Relaxed structures from a DFT study of AlH3(N(CH3)3) adsorbed on Al-terminated RuAl(100) precovered with 2.5 acac per nm²

They can include metastable forms and reference structures, such as a clean host or a free molecule. Learned potentials proposed many of the starting structures, and made any amorphous part.

A slab (Al73C23H40NO8Ru54), relaxed in rev-vdW-DF2 with the first 72 atoms held:
199
Lattice="12.6974 0 0 0 12.6974 0 0 0 30" pbc="T T F"
Al 0 0 6
Al 4.233 0 6
Al 8.465 0 6
Al 2.116 2.116 6
Al 6.349 2.116 6
Al 10.581 2.116 6
Al 0 4.233 6
Al 4.233 4.233 6
Al 8.465 4.233 6
Al 2.116 6.349 6
Al 6.349 6.349 6
Al 10.581 6.349 6
Al 0 8.465 6
Al 4.233 8.465 6
Al 8.465 8.465 6
Al 2.116 10.581 6
Al 6.349 10.581 6
Al 10.581 10.581 6
Ru 2.116 0 7.496
Ru 6.349 0 7.496
Ru 10.581 0 7.496
Ru 0 2.116 7.496
Ru 4.233 2.116 7.496
Ru 8.465 2.116 7.496
Ru 2.116 4.233 7.496
Ru 6.349 4.233 7.496
Ru 10.581 4.233 7.496
Ru 0 6.349 7.496
Ru 4.233 6.349 7.496
Ru 8.465 6.349 7.496
Ru 2.116 8.465 7.496
Ru 6.349 8.465 7.496
Ru 10.581 8.465 7.496
Ru 0 10.581 7.496
Ru 4.233 10.581 7.496
Ru 8.465 10.581 7.496
Al 0 0 8.993
Al 4.233 0 8.993
Al 8.465 0 8.993
Al 2.116 2.116 8.993
Al 6.349 2.116 8.993
Al 10.581 2.116 8.993
Al 0 4.233 8.993
Al 4.233 4.233 8.993
Al 8.465 4.233 8.993
Al 2.116 6.349 8.993
Al 6.349 6.349 8.993
Al 10.581 6.349 8.993
Al 0 8.465 8.993
Al 4.233 8.465 8.993
Al 8.465 8.465 8.993
Al 2.116 10.581 8.993
Al 6.349 10.581 8.993
Al 10.581 10.581 8.993
Ru 2.116 0 10.489
Ru 6.349 0 10.489
Ru 10.581 0 10.489
Ru 0 2.116 10.489
Ru 4.233 2.116 10.489
Ru 8.465 2.116 10.489
Ru 2.116 4.233 10.489
Ru 6.349 4.233 10.489
Ru 10.581 4.233 10.489
Ru 0 6.349 10.489
Ru 4.233 6.349 10.489
Ru 8.465 6.349 10.489
Ru 2.116 8.465 10.489
Ru 6.349 8.465 10.489
Ru 10.581 8.465 10.489
Ru 0 10.581 10.489
Ru 4.233 10.581 10.489
Ru 8.465 10.581 10.489
Al 12.696 8.47 11.95
Al 4.235 0.007 11.959
Al 8.475 0.009 11.982
Al 2.119 2.119 11.953
Al 6.361 2.121 11.982
Al 10.573 2.104 11.985
Al 4.241 4.229 11.963
Al 8.461 4.224 11.969
Al 12.695 4.229 11.954
Al 2.115 6.35 11.953
Al 10.585 6.34 11.963
Al 6.342 6.361 11.986
Al 4.26 8.461 11.973
Al 8.443 8.473 11.977
Al 2.108 10.58 11.952
Al 6.356 10.568 11.983
Al 10.58 10.594 11.974
Al 12.68 12.695 11.973
Ru 6.37 0.016 13.524
Ru 4.253 2.132 13.526
Ru 12.68 2.091 13.51
Ru 6.325 4.224 13.541
Ru 10.591 4.213 13.53
Ru 2.134 4.26 13.493
Ru 0.028 6.349 13.523
Ru 4.21 6.336 13.502
Ru 8.453 6.356 13.501
Ru 2.118 8.445 13.482
Ru 10.58 8.479 13.493
Ru 4.24 10.579 13.49
Ru 8.479 10.609 13.511
Ru 12.671 10.604 13.53
Ru 2.09 12.694 13.501
Ru 8.478 2.097 13.552
Ru 6.354 8.466 13.631
Ru 10.579 12.684 13.576
Al 2.111 2.132 14.709
Al 0.036 4.215 14.741
Al 8.455 4.235 14.75
Al 0.007 8.478 14.738
Al 2.117 10.56 14.731
Al 4.229 12.694 14.737
Al 10.582 6.361 14.751
Al 4.179 8.452 14.827
Al 8.516 8.493 14.844
Al 6.364 2.115 14.944
Al 10.586 2.095 14.944
Al 4.221 4.244 14.908
Al 6.311 6.31 14.871
Al 2.143 6.361 14.946
Al 6.363 10.63 14.863
Al 12.685 0 14.958
Al 10.554 10.566 14.951
Al 8.459 12.694 14.962
H 4.492 8.438 16.512
Al 6.256 8.48 16.542
H 6.192 6.718 16.617
H 6.344 10.254 16.569
O 10.889 1.931 16.746
O 3.933 4.464 16.705
O 8.184 8.419 16.748
O 10.467 10.32 16.748
O 8.323 0.02 16.79
O 6.336 2.163 16.781
O 2.05 6.63 16.767
O 0.261 12.564 16.776
H 8.48 5.692 17.177
H 2.537 2.056 17.439
H 11.314 4.479 17.511
C 9.054 7.734 17.558
C 3.215 4.036 17.688
C 10.842 9.536 17.722
H 4.272 2.159 17.789
C 11.573 2.375 17.751
H 6.319 4.511 17.826
C 0.535 0.473 17.883
C 6.967 2.47 17.866
H 0.209 10.073 17.862
C 8.546 0.507 17.955
C 3.297 2.589 18.047
C 1.89 6.138 17.95
C 8.621 6.392 18.028
C 10.227 8.312 18.031
H 3.833 9.6 18.095
H 2.549 12.475 18.078
C 12.636 1.668 18.331
C 11.161 3.71 18.294
H 5.128 10.817 18.258
H 10.488 12.456 18.309
C 7.968 1.691 18.45
C 2.337 4.882 18.381
H 0.133 7.244 18.411
H 10.079 3.699 18.505
H 7.642 6.423 18.533
C 12.019 9.997 18.52
C 6.515 3.723 18.569
H 4.308 7.257 18.561
N 5.73 8.819 18.641
H 9.361 5.965 18.718
C 4.708 9.897 18.687
C 1.633 12.531 18.694
H 10.737 7.716 18.792
C 9.512 12.454 18.818
C 1.104 7.014 18.879
H 7.343 10.138 18.946
H 11.84 11.015 18.904
H 9.213 11.397 18.897
H 1.368 11.494 18.946
H 1.624 7.979 19.003
H 3.042 2.408 19.1
H 5.563 3.544 19.095
H 0.357 2.098 19.242
H 11.722 3.999 19.193
C 5.126 7.594 19.214
H 7.254 4.062 19.307
H 1.946 4.521 19.335
H 5.874 6.793 19.27
H 8.323 2.022 19.427
C 6.893 9.265 19.439
H 12.241 9.333 19.364
H 7.645 8.471 19.498
H 1.85 0.381 19.62
H 4.409 10.076 19.735
H 9.613 0.196 19.819
H 0.948 6.56 19.866
H 4.736 7.795 20.228
H 6.576 9.543 20.461

A slab (Al73C23H40NO8Ru54), relaxed in rev-vdW-DF2 with the first 72 atoms held:
199
Lattice="12.6974 0 0 0 12.6974 0 0 0 30" pbc="T T F"
Al 0 0 6
Al 4.233 0 6
Al 8.465 0 6
Al 2.116 2.116 6
Al 6.349 2.116 6
Al 10.581 2.116 6
Al 0 4.233 6
Al 4.233 4.233 6
Al 8.465 4.233 6
Al 2.116 6.349 6
Al 6.349 6.349 6
Al 10.581 6.349 6
Al 0 8.465 6
Al 4.233 8.465 6
Al 8.465 8.465 6
Al 2.116 10.581 6
Al 6.349 10.581 6
Al 10.581 10.581 6
Ru 2.116 0 7.496
Ru 6.349 0 7.496
Ru 10.581 0 7.496
Ru 0 2.116 7.496
Ru 4.233 2.116 7.496
Ru 8.465 2.116 7.496
Ru 2.116 4.233 7.496
Ru 6.349 4.233 7.496
Ru 10.581 4.233 7.496
Ru 0 6.349 7.496
Ru 4.233 6.349 7.496
Ru 8.465 6.349 7.496
Ru 2.116 8.465 7.496
Ru 6.349 8.465 7.496
Ru 10.581 8.465 7.496
Ru 0 10.581 7.496
Ru 4.233 10.581 7.496
Ru 8.465 10.581 7.496
Al 0 0 8.993
Al 4.233 0 8.993
Al 8.465 0 8.993
Al 2.116 2.116 8.993
Al 6.349 2.116 8.993
Al 10.581 2.116 8.993
Al 0 4.233 8.993
Al 4.233 4.233 8.993
Al 8.465 4.233 8.993
Al 2.116 6.349 8.993
Al 6.349 6.349 8.993
Al 10.581 6.349 8.993
Al 0 8.465 8.993
Al 4.233 8.465 8.993
Al 8.465 8.465 8.993
Al 2.116 10.581 8.993
Al 6.349 10.581 8.993
Al 10.581 10.581 8.993
Ru 2.116 0 10.489
Ru 6.349 0 10.489
Ru 10.581 0 10.489
Ru 0 2.116 10.489
Ru 4.233 2.116 10.489
Ru 8.465 2.116 10.489
Ru 2.116 4.233 10.489
Ru 6.349 4.233 10.489
Ru 10.581 4.233 10.489
Ru 0 6.349 10.489
Ru 4.233 6.349 10.489
Ru 8.465 6.349 10.489
Ru 2.116 8.465 10.489
Ru 6.349 8.465 10.489
Ru 10.581 8.465 10.489
Ru 0 10.581 10.489
Ru 4.233 10.581 10.489
Ru 8.465 10.581 10.489
Al 0.008 8.482 11.945
Al 4.235 0.005 11.967
Al 8.474 0.012 11.979
Al 12.685 0.009 11.985
Al 2.121 2.091 11.965
Al 6.36 2.119 11.99
Al 10.58 2.108 11.992
Al 4.255 4.231 11.961
Al 8.467 4.221 11.974
Al 12.676 4.217 11.957
Al 10.564 6.335 11.953
Al 2.131 6.359 11.956
Al 6.338 6.359 11.988
Al 4.253 8.459 11.983
Al 8.435 8.471 11.972
Al 2.112 10.58 11.965
Al 6.349 10.564 11.984
Al 10.582 10.601 11.968
Ru 2.108 4.212 13.407
Ru 0.009 6.339 13.438
Ru 2.095 0.024 13.519
Ru 6.374 0.011 13.529
Ru 0.008 2.129 13.529
Ru 4.241 2.135 13.538
Ru 6.335 4.218 13.545
Ru 10.616 4.215 13.544
Ru 4.213 6.332 13.512
Ru 8.445 6.357 13.498
Ru 2.109 8.431 13.518
Ru 10.577 8.481 13.462
Ru 4.241 10.571 13.5
Ru 8.475 10.608 13.497
Ru 12.676 10.601 13.519
Ru 10.581 -0.001 13.563
Ru 8.486 2.093 13.555
Ru 6.353 8.458 13.646
Al 8.483 4.235 14.744
Al 10.585 6.37 14.745
Al 12.683 8.446 14.74
Al 2.113 10.579 14.733
Al 4.229 12.694 14.746
Al 8.53 8.499 14.833
Al 12.689 0.018 14.944
Al 6.365 2.111 14.946
Al 2.105 2.153 14.916
Al 0.042 4.264 14.924
Al 4.173 4.253 14.855
Al 2.105 6.272 14.926
Al 6.306 6.298 14.89
Al 4.173 8.439 14.859
Al 6.365 10.625 14.87
Al 10.563 10.574 14.925
Al 10.619 2.103 14.965
Al 8.472 12.685 14.959
H 4.512 8.422 16.545
O 0.436 4.658 16.614
H 6.213 6.706 16.635
Al 6.295 8.47 16.559
H 6.368 10.241 16.579
O 2.191 2.334 16.704
O 8.236 8.422 16.741
O 10.525 10.29 16.717
O 10.879 1.975 16.774
O 6.506 2.117 16.775
C 1.628 5.44 16.799
O 0.202 12.601 16.76
O 8.408 12.564 16.782
H 8.353 5.676 17.117
C 2.756 4.611 17.315
C 2.874 3.236 17.401
H 0.49 7.179 17.391
C 9.157 7.655 17.418
C 11.033 9.374 17.508
H 0.35 10.1 17.531
C 1.299 6.55 17.798
C 10.416 8.14 17.769
C 0.474 0.441 17.895
C 7.101 2.33 17.891
C 11.446 2.269 17.891
C 8.692 6.343 17.935
H 2.541 0.008 18.012
C 8.552 0.269 17.989
H 6.23 4.303 17.968
H 11.399 4.361 18.045
H 3.459 5.156 17.957
H 2.167 7.202 17.991
H 4.388 1.839 18.08
H 3.898 9.566 18.192
C 12.278 9.756 18.245
H 5.194 10.787 18.317
H 11 7.454 18.387
C 7.969 1.431 18.52
C 12.481 1.52 18.466
C 3.724 2.622 18.479
H 9.861 3.554 18.503
H 9.498 5.844 18.486
H 10.496 12.31 18.526
C 10.954 3.503 18.583
C 6.833 3.637 18.599
H 7.821 6.449 18.606
C 1.64 12.527 18.624
H 4.376 7.248 18.657
N 5.818 8.788 18.663
H 9.259 11.083 18.738
H 1.513 11.44 18.707
H 7.783 4.125 18.85
H 0.949 6.127 18.763
C 4.793 9.863 18.753
H 12.677 8.935 18.855
H 7.415 10.127 18.937
H 12.064 10.619 18.903
C 9.46 12.155 18.867
H 4.304 3.378 19.015
H 3.048 2.145 19.207
H 5.984 6.751 19.242
C 5.243 7.559 19.254
H 0.15 1.87 19.431
H 7.774 8.454 19.437
C 7.005 9.235 19.426
H 8.28 1.7 19.531
H 1.789 0.259 19.622
H 6.311 3.459 19.551
H 11.264 3.549 19.636
H 4.532 10.033 19.812
H 9.381 12.441 19.924
H 4.925 7.746 20.295
H 6.723 9.484 20.464

A slab (Al73C23H40NO8Ru54), relaxed in rev-vdW-DF2 with the first 72 atoms held:
199
Lattice="12.6974 0 0 0 12.6974 0 0 0 30" pbc="T T F"
Al 0 0 6
Al 4.233 0 6
Al 8.465 0 6
Al 2.116 2.116 6
Al 6.349 2.116 6
Al 10.581 2.116 6
Al 0 4.233 6
Al 4.233 4.233 6
Al 8.465 4.233 6
Al 2.116 6.349 6
Al 6.349 6.349 6
Al 10.581 6.349 6
Al 0 8.465 6
Al 4.233 8.465 6
Al 8.465 8.465 6
Al 2.116 10.581 6
Al 6.349 10.581 6
Al 10.581 10.581 6
Ru 2.116 0 7.496
Ru 6.349 0 7.496
Ru 10.581 0 7.496
Ru 0 2.116 7.496
Ru 4.233 2.116 7.496
Ru 8.465 2.116 7.496
Ru 2.116 4.233 7.496
Ru 6.349 4.233 7.496
Ru 10.581 4.233 7.496
Ru 0 6.349 7.496
Ru 4.233 6.349 7.496
Ru 8.465 6.349 7.496
Ru 2.116 8.465 7.496
Ru 6.349 8.465 7.496
Ru 10.581 8.465 7.496
Ru 0 10.581 7.496
Ru 4.233 10.581 7.496
Ru 8.465 10.581 7.496
Al 0 0 8.993
Al 4.233 0 8.993
Al 8.465 0 8.993
Al 2.116 2.116 8.993
Al 6.349 2.116 8.993
Al 10.581 2.116 8.993
Al 0 4.233 8.993
Al 4.233 4.233 8.993
Al 8.465 4.233 8.993
Al 2.116 6.349 8.993
Al 6.349 6.349 8.993
Al 10.581 6.349 8.993
Al 0 8.465 8.993
Al 4.233 8.465 8.993
Al 8.465 8.465 8.993
Al 2.116 10.581 8.993
Al 6.349 10.581 8.993
Al 10.581 10.581 8.993
Ru 2.116 0 10.489
Ru 6.349 0 10.489
Ru 10.581 0 10.489
Ru 0 2.116 10.489
Ru 4.233 2.116 10.489
Ru 8.465 2.116 10.489
Ru 2.116 4.233 10.489
Ru 6.349 4.233 10.489
Ru 10.581 4.233 10.489
Ru 0 6.349 10.489
Ru 4.233 6.349 10.489
Ru 8.465 6.349 10.489
Ru 2.116 8.465 10.489
Ru 6.349 8.465 10.489
Ru 10.581 8.465 10.489
Ru 0 10.581 10.489
Ru 4.233 10.581 10.489
Ru 8.465 10.581 10.489
Al 12.695 8.47 11.95
Al 4.235 0.007 11.959
Al 8.475 0.009 11.982
Al 2.118 2.119 11.953
Al 6.361 2.121 11.983
Al 10.573 2.103 11.985
Al 4.24 4.229 11.963
Al 8.46 4.224 11.969
Al 12.695 4.229 11.954
Al 2.115 6.349 11.953
Al 10.584 6.34 11.963
Al 6.342 6.361 11.986
Al 4.26 8.461 11.973
Al 8.443 8.473 11.977
Al 2.107 10.58 11.952
Al 6.356 10.568 11.983
Al 10.579 10.594 11.974
Al 12.679 12.695 11.973
Ru 6.369 0.016 13.524
Ru 4.252 2.132 13.526
Ru 12.679 2.091 13.51
Ru 6.324 4.224 13.541
Ru 10.591 4.213 13.53
Ru 2.134 4.26 13.493
Ru 0.027 6.349 13.522
Ru 4.209 6.337 13.502
Ru 8.452 6.356 13.501
Ru 2.117 8.445 13.481
Ru 10.579 8.479 13.494
Ru 4.239 10.579 13.489
Ru 8.479 10.609 13.512
Ru 12.67 10.604 13.53
Ru 2.089 12.694 13.501
Ru 8.477 2.097 13.552
Ru 6.354 8.466 13.631
Ru 10.578 12.683 13.576
Al 2.111 2.132 14.709
Al 0.035 4.215 14.741
Al 0.007 8.478 14.738
Al 2.117 10.56 14.731
Al 4.228 12.694 14.737
Al 8.454 4.235 14.75
Al 10.582 6.361 14.751
Al 4.178 8.452 14.826
Al 8.515 8.492 14.844
Al 6.364 2.115 14.945
Al 10.585 2.094 14.944
Al 4.221 4.245 14.908
Al 6.31 6.31 14.871
Al 2.143 6.361 14.945
Al 6.362 10.63 14.863
Al 12.684 0 14.959
Al 10.553 10.566 14.953
Al 8.458 12.694 14.962
H 4.49 8.439 16.511
Al 6.253 8.481 16.543
H 6.189 6.718 16.617
H 6.342 10.255 16.569
O 10.887 1.928 16.746
O 3.926 4.467 16.705
O 8.18 8.419 16.749
O 10.464 10.317 16.748
O 8.319 0.023 16.79
O 6.331 2.165 16.781
O 2.046 6.634 16.766
O 0.261 12.563 16.776
H 8.475 5.692 17.178
H 2.526 2.056 17.432
H 11.31 4.475 17.52
C 9.048 7.734 17.561
C 3.205 4.036 17.684
C 10.836 9.535 17.725
H 4.262 2.16 17.783
C 11.566 2.369 17.755
H 6.307 4.508 17.835
C 0.531 0.47 17.886
C 6.959 2.469 17.869
C 1.876 6.137 17.946
H 0.203 10.071 17.867
C 8.538 0.506 17.956
C 3.286 2.589 18.041
C 8.615 6.392 18.03
C 10.22 8.312 18.037
H 3.833 9.61 18.091
H 2.547 12.478 18.081
C 12.628 1.662 18.336
C 11.151 3.703 18.3
H 5.134 10.82 18.265
H 10.48 12.455 18.313
C 2.321 4.879 18.375
H 0.117 7.243 18.394
C 7.959 1.689 18.453
H 10.068 3.691 18.503
H 7.634 6.422 18.533
C 12.012 9.998 18.524
C 6.503 3.718 18.576
H 4.293 7.265 18.554
N 5.724 8.817 18.642
H 9.353 5.964 18.721
C 4.708 9.901 18.688
C 1.63 12.528 18.696
H 10.728 7.718 18.8
C 9.503 12.451 18.82
C 1.082 7.008 18.871
H 11.835 11.016 18.906
H 9.204 11.394 18.895
H 1.368 11.489 18.943
H 1.603 7.972 19.007
H 7.343 10.126 18.958
H 3.03 2.407 19.093
H 5.55 3.536 19.1
H 11.706 3.988 19.204
C 5.112 7.593 19.209
H 0.346 2.089 19.25
H 7.241 4.057 19.316
H 1.924 4.515 19.324
H 5.854 6.788 19.262
H 8.311 2.017 19.432
C 6.887 9.254 19.446
H 12.233 9.335 19.37
H 7.633 8.455 19.506
H 1.843 0.375 19.625
H 4.405 10.076 19.736
H 9.601 0.19 19.822
H 0.914 6.548 19.854
H 4.721 7.793 20.223
H 6.567 9.531 20.467

A slab (Al73C23H40NO8Ru54), relaxed in rev-vdW-DF2 with the first 72 atoms held:
199
Lattice="12.6974 0 0 0 12.6974 0 0 0 30" pbc="T T F"
Al 0 0 6
Al 4.233 0 6
Al 8.465 0 6
Al 2.116 2.116 6
Al 6.349 2.116 6
Al 10.581 2.116 6
Al 0 4.233 6
Al 4.233 4.233 6
Al 8.465 4.233 6
Al 2.116 6.349 6
Al 6.349 6.349 6
Al 10.581 6.349 6
Al 0 8.465 6
Al 4.233 8.465 6
Al 8.465 8.465 6
Al 2.116 10.581 6
Al 6.349 10.581 6
Al 10.581 10.581 6
Ru 2.116 0 7.496
Ru 6.349 0 7.496
Ru 10.581 0 7.496
Ru 0 2.116 7.496
Ru 4.233 2.116 7.496
Ru 8.465 2.116 7.496
Ru 2.116 4.233 7.496
Ru 6.349 4.233 7.496
Ru 10.581 4.233 7.496
Ru 0 6.349 7.496
Ru 4.233 6.349 7.496
Ru 8.465 6.349 7.496
Ru 2.116 8.465 7.496
Ru 6.349 8.465 7.496
Ru 10.581 8.465 7.496
Ru 0 10.581 7.496
Ru 4.233 10.581 7.496
Ru 8.465 10.581 7.496
Al 0 0 8.993
Al 4.233 0 8.993
Al 8.465 0 8.993
Al 2.116 2.116 8.993
Al 6.349 2.116 8.993
Al 10.581 2.116 8.993
Al 0 4.233 8.993
Al 4.233 4.233 8.993
Al 8.465 4.233 8.993
Al 2.116 6.349 8.993
Al 6.349 6.349 8.993
Al 10.581 6.349 8.993
Al 0 8.465 8.993
Al 4.233 8.465 8.993
Al 8.465 8.465 8.993
Al 2.116 10.581 8.993
Al 6.349 10.581 8.993
Al 10.581 10.581 8.993
Ru 2.116 0 10.489
Ru 6.349 0 10.489
Ru 10.581 0 10.489
Ru 0 2.116 10.489
Ru 4.233 2.116 10.489
Ru 8.465 2.116 10.489
Ru 2.116 4.233 10.489
Ru 6.349 4.233 10.489
Ru 10.581 4.233 10.489
Ru 0 6.349 10.489
Ru 4.233 6.349 10.489
Ru 8.465 6.349 10.489
Ru 2.116 8.465 10.489
Ru 6.349 8.465 10.489
Ru 10.581 8.465 10.489
Ru 0 10.581 10.489
Ru 4.233 10.581 10.489
Ru 8.465 10.581 10.489
Al 12.687 4.234 11.95
Al 2.112 6.355 11.945
Al 4.237 0.013 11.984
Al 2.135 2.11 11.983
Al 6.332 2.109 11.988
Al 10.578 2.115 11.967
Al 4.241 4.215 11.96
Al 8.471 4.237 11.963
Al 6.359 6.353 11.952
Al 10.573 6.351 11.96
Al 4.228 8.481 11.96
Al 8.461 8.456 11.986
Al 12.691 8.471 11.97
Al 2.122 10.578 11.975
Al 6.356 10.581 11.979
Al 10.584 10.579 11.978
Al 0.002 12.692 11.953
Al 8.464 12.696 11.962
Ru 8.486 2.15 13.528
Ru 12.674 2.125 13.514
Ru 2.106 4.223 13.5
Ru 6.391 4.219 13.509
Ru 10.555 4.217 13.533
Ru 8.467 6.337 13.521
Ru -0.001 6.377 13.479
Ru 4.228 6.405 13.466
Ru 2.104 8.485 13.539
Ru 6.339 8.483 13.536
Ru 10.572 8.48 13.54
Ru 4.243 10.54 13.528
Ru 8.482 10.547 13.533
Ru 0.009 10.55 13.519
Ru 2.13 12.683 13.495
Ru 6.347 12.688 13.507
Ru 10.585 12.696 13.51
Ru 4.233 2.121 13.719
Al 12.682 4.272 14.734
Al 4.252 4.35 14.696
Al 10.589 6.348 14.749
Al 2.111 6.355 14.737
Al 6.346 6.356 14.729
Al 0.014 12.675 14.721
Al 8.466 12.692 14.726
Al 4.241 12.57 14.835
Al 2.003 2.079 14.865
Al 6.457 2.091 14.886
Al 10.576 2.094 14.924
Al 12.678 8.468 14.944
Al 2.122 10.591 14.922
Al 6.372 10.587 14.918
Al 10.599 10.593 14.924
Al 8.472 4.243 14.988
Al 8.449 8.443 14.951
Al 4.207 8.481 14.959
Al 4.216 2.008 16.333
H 4.237 0.323 16.647
H 2.424 1.967 16.56
H 6.006 2.03 16.593
O 6.538 10.426 16.721
O 10.78 10.46 16.728
O 2.166 10.649 16.74
O 10.483 2.211 16.751
O 8.28 4.262 16.846
O 8.478 8.24 16.787
O 12.678 8.272 16.765
O 4.098 8.373 16.788
H 0.301 2.805 17.326
H 4.292 5.048 17.309
H 5.881 4.221 17.463
C 10.913 2.962 17.719
H 7.04 0.12 17.838
H 10.984 0.106 17.87
H 2.294 3.964 17.905
C 4.91 4.394 17.947
C 7.076 10.691 17.86
C 11.295 10.697 17.883
C 2.684 10.83 17.904
H 2.251 0.215 18.014
C 8.826 4.341 18.015
C 0.079 8.663 17.985
C 8.579 8.673 17.992
C 4.244 8.836 17.983
C 12.313 2.711 18.189
N 4.208 3.106 18.158
H 5.997 7.668 18.349
C 10.12 3.91 18.363
H 9.771 6.939 18.425
H 1.854 7.557 18.423
H 12.426 1.674 18.546
C 7.977 9.838 18.503
C 12.199 9.83 18.516
C 3.641 9.994 18.499
C 6.681 11.995 18.486
H 5.583 12.073 18.499
C 10.83 11.955 18.557
C 2.849 3.399 18.666
H 7.391 5.787 18.73
H 9.742 11.899 18.723
C 2.155 12.021 18.657
H 5.965 2.13 18.818
H 1.079 11.882 18.847
H 2.32 2.462 18.87
H 5.06 4.896 18.918
H 0.346 6.761 18.914
C 0.864 7.736 18.873
C 9.444 7.861 18.922
C 5.093 7.987 18.891
H 12.616 3.408 18.981
C 7.973 4.933 19.106
C 4.943 2.314 19.173
H 4.529 7.078 19.165
H 10.338 8.443 19.196
H 4.437 1.351 19.321
H 10.508 4.294 19.309
H 7.262 4.172 19.466
H 8.255 10.104 19.525
H 12.459 10.067 19.549
H 3.917 10.249 19.524
H 7.089 12.124 19.499
H 11.336 12.143 19.513
H 2.92 3.996 19.593
H 2.674 12.184 19.613
H 5.383 8.508 19.812
H 8.911 7.618 19.854
H 0.989 8.124 19.892
H 8.579 5.245 19.965
H 4.971 2.864 20.131
